Relaxed crystal structures

Zr3Pd3Bi4 (I-43d), relaxed in r2SCAN+rVV10:
{"group": "I-43d", "cell": {"a": 9.58}, "sites": [["Zr", "12a", 0.375, 0, 0.25], ["Pd", "12b", 0.875, 0, 0.25], ["Bi", "16c", 0.0925, 0.0925, 0.0925]]}
